Relaxed structures from a DFT study of Al on W's site at the 1/2⟨111⟩ 71° mixed dislocation in W (Im-3m)

They can include metastable forms and reference structures, such as a clean host or a free molecule. Learned potentials proposed many of the starting structures, and made any amorphous part.

The defect in the dipole's cell (AlW608), relaxed in PBEsol with the first 426 atoms held:
609
Lattice="37.532 0 -0.4553 1.2473 31.2353 0.4388 0 0 8.1959" pbc="T T T"
W 36.922 8.81 -0.157
W 33.022 10.916 -0.154
W 36.726 13.341 -0.213
W 25.342 1.913 -0.13
W 33.29 2.059 -0.055
W 29.279 4.149 -0.1
W 21.42 4.219 -0.142
W 37.208 4.397 -0.07
W 25.363 6.362 -0.116
W 33.159 6.452 -0.11
W 17.566 6.561 -0.118
W 29.231 8.595 -0.12
W 21.526 8.669 -0.101
W 25.385 10.83 -0.106
W 17.797 11.057 -0.054
W 29.192 13.066 -0.135
W 21.614 13.177 -0.065
W 37.399 0.061 0.01
W 13.908 8.953 -0.039
W 6.756 9.249 0.12
W 10.371 11.446 0.058
W 2.994 11.273 0.212
W 26.29 24.372 0.174
W 22.369 26.709 0.159
W 22.564 31.059 0.244
W 3.523 6.744 0.343
W 26.559 28.706 0.284
W 30.724 26.583 0.443
W 30.574 30.956 0.372
W 3.838 2.419 0.469
W 34.691 28.949 0.456
W 7.907 4.784 0.565
W 35.304 20.107 0.642
W 34.958 24.601 0.555
W 20.04 2.066 0.737
W 11.978 2.424 0.666
W 35.546 11.012 0.735
W 35.432 15.554 0.689
W 31.661 17.626 0.715
W 31.445 22.164 0.694
W 27.98 1.911 0.811
W 24.043 4.155 0.781
W 31.907 4.207 0.823
W 16.131 4.413 0.751
W 27.957 6.356 0.797
W 20.171 6.474 0.792
W 35.771 6.537 0.798
W 12.288 6.76 0.789
W 24.091 8.611 0.802
W 31.803 8.641 0.783
W 16.423 8.842 0.838
W 27.934 10.818 0.79
W 20.313 10.959 0.836
W 24.13 13.098 0.822
W 31.718 13.124 0.751
W 27.919 15.289 0.785
W 24.166 17.601 0.849
W 27.91 19.725 0.782
W 35.968 2.169 0.872
W 12.826 11.303 0.92
W 20.399 15.504 0.876
W 24.369 22.143 0.865
W 9.076 9.259 1.008
W 1.271 26.945 0.972
W 5.451 11.428 1.072
W 1.678 13.475 1.123
W 1.591 18.018 1.079
W 25.101 26.576 1.12
W 21.138 28.942 1.104
W 1.912 8.925 1.174
W 25.244 30.956 1.188
W 2.36 4.516 1.311
W 6.277 6.861 1.318
W 29.261 28.708 1.277
W 33.258 31.059 1.315
W 2.561 0.18 1.399
W 6.558 2.53 1.437
W 29.542 24.377 1.395
W 33.459 26.722 1.402
W 37.383 29.07 1.386
W 37.806 20.226 1.523
W 33.908 22.313 1.539
W 37.581 24.701 1.46
W 14.682 2.297 1.61
W 10.719 4.663 1.593
W 34.229 13.221 1.635
W 37.92 15.684 1.569
W 34.142 17.763 1.59
W 30.37 19.81 1.641
W 22.698 1.971 1.667
W 30.627 1.967 1.747
W 26.66 4.128 1.707
W 18.784 4.309 1.671
W 34.549 4.293 1.742
W 22.768 6.404 1.702
W 30.556 6.389 1.712
W 14.949 6.658 1.708
W 26.66 8.584 1.707
W 18.968 8.748 1.732
W 34.368 8.715 1.682
W 30.483 10.849 1.685
W 22.843 10.88 1.731
W 26.659 13.057 1.709
W 30.436 15.331 1.663
W 26.661 17.521 1.716
W 26.745 21.979 1.705
W 11.452 9.096 1.848
W 15.3 11.17 1.795
W 19.111 13.28 1.779
W 22.894 15.396 1.759
W 22.994 19.936 1.793
W 7.911 11.514 1.931
W 23.532 24.479 1.924
W 4.376 9.074 2.019
W 4.16 13.613 1.998
W 23.842 28.814 2.048
W 19.877 31.177 2.043
W 0.517 11.131 2.072
W 27.912 26.455 2.149
W 27.909 30.916 2.146
W 0.861 6.637 2.158
W 31.981 28.82 2.245
W 35.952 31.177 2.249
W 1.129 2.289 2.257
W 5.096 4.655 2.27
W 36.144 26.841 2.329
W 9.261 2.533 2.429
W 36.43 22.428 2.415
W 32.297 24.494 2.371
W 17.369 2.176 2.541
W 9.531 6.867 2.54
W 36.726 13.341 2.519
W 32.94 15.429 2.542
W 36.627 17.897 2.471
W 32.826 19.965 2.501
W 25.342 1.913 2.602
W 29.279 4.149 2.632
W 21.42 4.219 2.59
W 13.451 4.529 2.555
W 25.363 6.362 2.616
W 33.159 6.452 2.622
W 17.566 6.561 2.614
W 29.231 8.595 2.612
W 21.526 8.669 2.631
W 36.922 8.81 2.575
W 25.385 10.83 2.626
W 33.022 10.916 2.578
W 29.192 13.066 2.597
W 25.4 15.314 2.639
W 29.167 17.53 2.582
W 29.065 21.989 2.593
W 37.399 0.061 2.742
W 33.29 2.059 2.677
W 37.208 4.397 2.662
W 13.908 8.953 2.693
W 17.797 11.057 2.678
W 21.614 13.177 2.667
W 21.683 17.723 2.705
W 25.449 19.793 2.655
W 10.371 11.446 2.79
W 2.529 29.18 2.769
W 6.756 9.249 2.852
W 2.994 11.273 2.944
W 2.88 15.809 2.904
W 26.289 24.372 2.905
W 22.369 26.709 2.891
W 26.559 28.706 3.016
W 22.564 31.059 2.976
W 3.523 6.744 3.075
W 30.574 30.956 3.104
W 3.838 2.419 3.201
W 30.724 26.583 3.175
W 34.69 28.949 3.188
W 7.907 4.784 3.297
W 34.958 24.601 3.287
W 11.978 2.424 3.398
W 35.432 15.554 3.421
W 31.661 17.626 3.447
W 35.304 20.107 3.374
W 31.445 22.164 3.426
W 27.98 1.911 3.543
W 20.04 2.066 3.469
W 24.043 4.155 3.513
W 16.131 4.413 3.483
W 27.957 6.356 3.529
W 20.171 6.474 3.524
W 35.771 6.537 3.53
W 12.288 6.76 3.521
W 24.091 8.611 3.534
W 31.803 8.641 3.515
W 27.934 10.818 3.522
W 35.546 11.012 3.467
W 31.718 13.124 3.483
W 27.919 15.289 3.517
W 27.909 19.725 3.514
W 35.968 2.169 3.604
W 31.907 4.207 3.555
W 16.423 8.842 3.57
W 20.313 10.959 3.568
W 24.13 13.098 3.554
W 20.399 15.504 3.608
W 24.166 17.601 3.581
W 24.369 22.143 3.597
W 9.076 9.259 3.741
W 12.826 11.303 3.652
W 1.271 26.945 3.704
W 5.451 11.428 3.804
W 1.591 18.018 3.811
W 21.138 28.942 3.835
W 1.912 8.925 3.906
W 1.678 13.475 3.855
W 25.101 26.576 3.852
W 25.244 30.956 3.92
W 2.36 4.516 4.043
W 6.277 6.861 4.05
W 29.261 28.708 4.009
W 33.258 31.059 4.047
W 2.561 0.18 4.131
W 29.542 24.378 4.127
W 33.459 26.722 4.134
W 37.383 29.07 4.118
W 6.558 2.53 4.169
W 37.581 24.701 4.192
W 14.682 2.297 4.342
W 10.719 4.663 4.325
W 37.92 15.684 4.301
W 34.142 17.763 4.322
W 37.806 20.226 4.255
W 33.908 22.313 4.271
W 22.698 1.971 4.399
W 26.66 4.128 4.439
W 18.784 4.309 4.403
W 22.768 6.404 4.434
W 30.556 6.389 4.444
W 14.949 6.658 4.44
W 26.66 8.584 4.439
W 34.368 8.715 4.414
W 30.483 10.849 4.417
W 26.659 13.057 4.441
W 34.229 13.221 4.367
W 30.436 15.331 4.395
W 26.661 17.521 4.448
W 30.37 19.81 4.373
W 26.745 21.979 4.436
W 30.627 1.967 4.479
W 34.549 4.293 4.474
W 18.968 8.748 4.464
W 22.843 10.88 4.463
W 15.3 11.17 4.526
W 19.111 13.28 4.511
W 22.894 15.396 4.491
W 22.995 19.936 4.525
W 11.452 9.096 4.58
W 7.911 11.514 4.663
W 4.16 13.613 4.73
W 23.532 24.479 4.656
W 4.376 9.074 4.751
W 0.517 11.131 4.804
W 23.842 28.814 4.78
W 19.877 31.177 4.775
W 0.861 6.637 4.89
W 27.912 26.455 4.881
W 27.908 30.916 4.878
W 1.129 2.289 4.989
W 5.096 4.655 5.002
W 31.981 28.82 4.977
W 35.952 31.177 4.981
W 36.43 22.428 5.147
W 32.297 24.494 5.102
W 36.144 26.841 5.061
W 9.261 2.533 5.161
W 36.627 17.897 5.203
W 32.826 19.965 5.233
W 25.342 1.913 5.334
W 17.369 2.176 5.273
W 21.42 4.219 5.322
W 13.451 4.529 5.287
W 25.363 6.362 5.348
W 17.566 6.561 5.346
W 9.53 6.866 5.272
W 29.231 8.595 5.344
W 36.922 8.81 5.307
W 33.022 10.916 5.31
W 29.192 13.066 5.329
W 36.726 13.341 5.251
W 32.94 15.429 5.274
W 29.167 17.53 5.314
W 29.065 21.989 5.325
W 33.29 2.059 5.409
W 29.279 4.149 5.364
W 37.207 4.397 5.394
W 33.159 6.452 5.354
W 21.526 8.669 5.363
W 13.908 8.953 5.425
W 25.385 10.83 5.358
W 17.797 11.057 5.41
W 21.614 13.177 5.399
W 25.4 15.314 5.371
W 21.683 17.723 5.437
W 25.449 19.793 5.387
W 37.399 0.061 5.474
W 10.371 11.446 5.522
W 2.529 29.18 5.501
W 6.756 9.249 5.584
W 2.88 15.809 5.636
W 26.29 24.372 5.637
W 22.369 26.709 5.623
W 2.994 11.273 5.676
W 26.559 28.706 5.748
W 22.564 31.059 5.708
W 3.523 6.744 5.807
W 30.574 30.956 5.836
W 3.838 2.419 5.933
W 30.724 26.583 5.907
W 34.69 28.949 5.92
W 7.907 4.784 6.029
W 34.958 24.601 6.019
W 11.978 2.424 6.13
W 35.304 20.107 6.106
W 20.04 2.066 6.201
W 24.043 4.155 6.245
W 16.131 4.413 6.215
W 31.803 8.641 6.246
W 35.546 11.012 6.199
W 31.718 13.124 6.215
W 27.919 15.289 6.249
W 35.432 15.554 6.153
W 31.661 17.626 6.179
W 27.909 19.725 6.246
W 31.445 22.164 6.158
W 27.98 1.911 6.275
W 35.968 2.169 6.336
W 31.907 4.207 6.287
W 27.957 6.356 6.261
W 20.171 6.474 6.256
W 35.771 6.537 6.262
W 12.288 6.76 6.253
W 24.091 8.611 6.266
W 16.423 8.842 6.302
W 27.934 10.818 6.254
W 20.313 10.959 6.3
W 24.13 13.098 6.286
W 20.399 15.504 6.34
W 24.166 17.601 6.313
W 24.369 22.143 6.329
W 12.826 11.303 6.384
W 1.271 26.945 6.436
W 9.076 9.26 6.472
W 5.451 11.428 6.536
W 1.591 18.018 6.543
W 1.912 8.925 6.638
W 1.678 13.475 6.587
W 25.101 26.576 6.584
W 21.138 28.942 6.567
W 29.261 28.708 6.741
W 25.244 30.956 6.652
W 2.36 4.516 6.775
W 6.277 6.861 6.782
W 33.258 31.059 6.779
W 2.561 0.18 6.863
W 6.558 2.53 6.901
W 29.542 24.377 6.859
W 37.581 24.701 6.924
W 33.459 26.722 6.866
W 37.383 29.07 6.85
W 37.92 15.684 7.033
W 37.806 20.226 6.987
W 33.908 22.313 7.003
W 22.698 1.971 7.132
W 14.682 2.297 7.074
W 18.784 4.309 7.135
W 10.719 4.663 7.057
W 34.368 8.715 7.146
W 30.483 10.849 7.149
W 34.229 13.221 7.099
W 30.436 15.331 7.127
W 34.142 17.763 7.054
W 30.37 19.81 7.105
W 30.627 1.967 7.211
W 26.66 4.128 7.171
W 34.549 4.293 7.206
W 22.768 6.404 7.166
W 30.556 6.389 7.176
W 14.949 6.658 7.172
W 26.66 8.584 7.171
W 18.968 8.748 7.196
W 22.843 10.88 7.195
W 26.659 13.057 7.173
W 19.111 13.28 7.243
W 22.894 15.396 7.223
W 26.661 17.521 7.18
W 26.745 21.979 7.169
W 11.452 9.096 7.312
W 15.3 11.17 7.259
W 22.995 19.936 7.257
W 7.911 11.514 7.395
W 23.532 24.479 7.388
W 4.376 9.074 7.483
W 0.517 11.131 7.536
W 4.16 13.613 7.462
W 23.842 28.814 7.512
W 19.877 31.177 7.507
W 0.861 6.637 7.622
W 27.912 26.455 7.613
W 27.909 30.916 7.61
W 1.129 2.289 7.721
W 5.096 4.655 7.734
W 31.981 28.82 7.709
W 35.952 31.177 7.713
W 32.297 24.494 7.835
W 36.144 26.841 7.793
W 9.261 2.532 7.893
W 36.627 17.897 7.935
W 36.43 22.428 7.879
W 17.369 2.176 8.005
W 13.451 4.529 8.019
W 9.531 6.866 8.004
W 32.94 15.429 8.006
W 29.167 17.53 8.046
W 32.826 19.965 7.965
W 25.4 15.314 8.103
W 25.449 19.793 8.119
W 29.065 21.989 8.057
W 21.683 17.723 8.169
W 2.529 29.18 8.234
W 2.88 15.809 8.368
W 6.653 13.708 0.131
W 7.911 0.323 0.568
W 15.942 0.061 0.671
W 16.619 13.394 0.892
W 16.708 17.961 0.936
W 20.521 20.069 0.919
W 9.159 13.718 0.997
W 12.926 15.845 0.956
W 9.163 18.185 1.003
W 5.34 20.392 1.029
W 12.964 20.383 0.968
W 1.453 22.524 1.032
W 16.849 22.492 0.981
W 9.19 22.654 0.99
W 20.872 24.581 1.006
W 5.266 24.85 1.003
W 13.037 24.81 0.995
W 17.035 26.929 1.043
W 9.162 27.108 1.007
W 5.193 29.272 0.968
W 13.122 29.266 1.047
W 5.385 15.908 1.051
W 10.575 0.281 1.526
W 15.421 15.735 1.838
W 19.199 17.848 1.822
W 11.654 13.64 1.864
W 7.902 15.95 1.93
W 11.693 18.14 1.894
W 15.506 20.277 1.88
W 7.885 20.422 1.927
W 19.399 22.397 1.877
W 4.019 22.598 1.932
W 11.729 22.629 1.938
W 15.65 24.767 1.926
W 7.861 24.881 1.919
W 3.915 27.032 1.891
W 11.779 27.085 1.935
W 7.84 29.328 1.905
W 4.105 18.115 1.963
W 19.687 26.825 1.963
W 15.78 29.172 1.977
W 5.246 0.281 2.342
W 13.255 0.181 2.468
W 14.136 13.515 2.74
W 17.911 15.62 2.723
W 10.419 15.928 2.805
W 14.203 18.069 2.777
W 6.632 18.174 2.847
W 18.022 20.186 2.767
W 10.434 20.405 2.82
W 21.912 22.286 2.752
W 6.598 22.644 2.832
W 14.298 22.569 2.816
W 18.252 24.675 2.83
W 2.66 24.787 2.823
W 10.455 24.88 2.831
W 6.545 27.09 2.812
W 10.478 29.323 2.842
W 6.654 13.709 2.863
W 2.798 20.323 2.868
W 14.395 27.012 2.853
W 18.452 29.063 2.904
W 7.912 0.323 3.301
W 15.942 0.061 3.404
W 16.62 13.394 3.624
W 9.16 13.717 3.729
W 12.927 15.846 3.689
W 16.706 17.961 3.668
W 9.166 18.189 3.739
W 20.521 20.068 3.652
W 12.979 20.355 3.715
W 16.843 22.49 3.717
W 9.157 22.654 3.739
W 20.872 24.581 3.738
W 5.267 24.848 3.736
W 13.055 24.838 3.743
W 9.165 27.103 3.742
W 5.192 29.272 3.7
W 5.384 15.908 3.784
W 5.34 20.393 3.763
W 1.453 22.523 3.765
W 17.033 26.93 3.777
W 13.123 29.264 3.78
W 10.576 0.281 4.257
W 11.655 13.64 4.596
W 15.421 15.735 4.569
W 19.199 17.847 4.554
W 11.689 18.14 4.621
W 15.509 20.28 4.607
W 19.397 22.397 4.608
W 11.73 22.628 4.617
W 7.863 24.885 4.646
W 3.915 27.031 4.623
W 7.841 29.327 4.635
W 7.902 15.951 4.661
W 4.104 18.116 4.695
W 7.888 20.418 4.654
W 4.017 22.598 4.662
W 15.651 24.763 4.652
W 19.687 26.825 4.694
W 11.775 27.085 4.662
W 15.781 29.174 4.708
W 5.246 0.281 5.074
W 13.256 0.18 5.201
W 14.137 13.516 5.472
W 17.91 15.62 5.455
W 10.42 15.926 5.538
W 14.205 18.065 5.513
W 18.022 20.184 5.5
W 21.912 22.286 5.485
W 6.543 27.09 5.546
W 6.654 13.709 5.596
W 6.63 18.175 5.581
W 2.798 20.323 5.601
W 10.449 20.433 5.569
W 6.592 22.645 5.567
W 14.265 22.57 5.565
W 18.252 24.677 5.563
W 2.661 24.787 5.556
W 10.472 24.852 5.579
W 14.399 27.017 5.588
W 18.452 29.063 5.637
W 10.479 29.324 5.575
W 7.911 0.322 6.032
W 15.944 0.062 6.136
W 16.62 13.392 6.356
W 12.926 15.846 6.42
W 16.708 17.961 6.4
W 20.52 20.07 6.383
W 12.986 20.34 6.439
W 16.852 22.49 6.442
W 5.194 29.272 6.432
W 9.16 13.719 6.461
W 5.385 15.908 6.516
W 9.162 18.182 6.465
W 5.341 20.392 6.493
W 1.451 22.524 6.497
W 9.14 22.654 6.462
W 20.87 24.581 6.47
W 5.267 24.85 6.467
W 13.064 24.853 6.467
W 17.034 26.929 6.507
W 9.16 27.11 6.467
W 13.122 29.265 6.511
W 10.575 0.282 6.99
W 11.655 13.639 7.328
W 15.42 15.738 7.301
W 19.2 17.847 7.286
W 15.508 20.279 7.342
W 19.395 22.397 7.341
W 7.903 15.953 7.394
W 4.104 18.115 7.427
W 11.691 18.14 7.356
W 7.887 20.421 7.388
W 4.021 22.598 7.394
Al 11.73 22.63 7.375
W 15.65 24.765 7.386
W 7.863 24.883 7.381
W 19.688 26.826 7.426
W 3.914 27.032 7.355
W 11.777 27.084 7.396
W 15.779 29.171 7.44
W 7.842 29.325 7.369
W 5.245 0.283 7.805
W 13.256 0.179 7.933
W 14.137 13.516 8.204
W 17.909 15.62 8.187
W 14.207 18.06 8.247
W 18.022 20.184 8.232
W 21.914 22.286 8.216
W 10.42 15.928 8.271
W 6.631 18.175 8.312
W 2.8 20.323 8.332
W 10.426 20.391 8.293
W 6.589 22.644 8.302
W 14.315 22.569 8.288
W 18.252 24.677 8.295
W 2.662 24.786 8.287
W 10.446 24.895 8.303
W 14.401 27.02 8.323
W 6.544 27.09 8.278
W 10.479 29.323 8.307
W 18.451 29.062 8.368
